Relaxed structures from a DFT study of a free-standing (0001) film of 6 cation layers cut from wurtzite (P63mc) AlN; 2×2 cell, with 4 × (Cl⁻ added on the positive face and H⁺ added on the negative face) per 33 Å² cell

They can include metastable forms, forms that only their symmetry keeps from distorting, and reference structures, such as a clean host or a free molecule. Many lattices were held, and may come from another functional. Learned potentials proposed many of the starting structures, and made any amorphous part.

A film (24 Al, 4 Cl, 4 H and 24 N atoms), relaxed in r2SCAN+rVV10:
56
Lattice="6.2034 0 0 3.1017 5.3723 0 0 0 30" pbc="T T F"
H 1.551 0.894 6.987
H 4.653 0.894 6.987
H 3.102 3.58 6.987
H 6.204 3.58 6.987
N 1.551 0.894 8.016
N 4.653 0.894 8.016
N 3.102 3.58 8.016
N 6.203 3.58 8.016
Al 3.102 1.79 8.638
Al 6.204 1.79 8.638
Al 4.653 4.476 8.638
Al 7.754 4.476 8.638
N 3.102 1.791 10.48
N 6.204 1.791 10.48
N 4.653 4.477 10.48
N 7.755 4.477 10.48
Al 1.552 0.896 11.166
Al 4.653 0.896 11.166
Al 3.103 3.582 11.166
Al 6.204 3.582 11.166
N 1.553 0.897 13.005
N 4.655 0.897 13.005
N 3.104 3.584 13.005
N 6.206 3.584 13.005
Al 3.104 1.793 13.686
Al 6.206 1.793 13.686
Al 4.655 4.479 13.686
Al 7.756 4.479 13.686
N 3.105 1.795 15.525
N 6.206 1.795 15.525
N 4.656 4.481 15.525
N 7.757 4.481 15.525
Al 1.554 0.9 16.206
Al 4.656 0.9 16.206
Al 3.105 3.586 16.206
Al 6.206 3.586 16.206
N 1.554 0.901 18.045
N 4.656 0.901 18.045
N 3.105 3.587 18.045
N 6.207 3.587 18.045
Al 3.105 1.797 18.725
Al 6.207 1.797 18.725
Al 4.656 4.483 18.725
Al 7.758 4.483 18.725
N 3.106 1.798 20.564
N 6.208 1.798 20.564
N 4.657 4.484 20.564
N 7.758 4.484 20.564
Al 1.555 0.903 21.301
Al 4.657 0.903 21.301
Al 3.106 3.589 21.301
Al 6.207 3.589 21.301
Cl 3.106 0.008 23.013
Cl 6.208 0.008 23.013
Cl 4.657 2.694 23.013
Cl 7.758 2.694 23.013
